Relaxed surfaces of MgHfO2 (P63/mmc)

Miller indices refer to the conventional cell with roughly a = 3.1 Å, c = 10.2 Å. A slab's termination, or an adsorbate's site, needn't be the most stable one. Unless it was free, the lattice is the bulk crystal's, which may come from another functional.

A (0001) slab (4 Hf, 4 Mg and 8 O atoms), relaxed in PBEsol:
16
Lattice="2.9973 0 0 0 5.1915 0 0 0 25.7903" pbc="T T F"
Mg 0 0.102 7.636
O 1.499 4.426 8.796
O 0 1.664 8.929
Hf 1.499 0.889 10.243
Hf 0 3.44 10.159
O 0 1.738 11.723
O 1.499 4.319 11.709
Mg 1.499 2.611 12.899
Mg 0 5.176 12.892
O 1.499 0.858 14.067
O 0 3.469 14.081
Hf 0 1.707 15.547
Hf 1.499 4.348 15.631
O 1.499 0.932 16.861
O 0 3.361 16.994
Mg 1.499 2.494 18.154

A (0001) slab (2 Hf, 2 Mg and 4 O atoms), relaxed in PBEsol with the first 4 atoms held:
8
Lattice="2.9973 0 0 -1.4987 2.5958 0 0 0 24.6139" pbc="T T F"
Hf 1.499 0.865 10.198
O 0 1.731 11.719
Mg 0 0 12.895
O 1.499 0.865 14.072
Mg 0 0 7.393
O 0 1.731 8.739
Hf 0 1.731 15.617
O 1.499 0.865 16.701
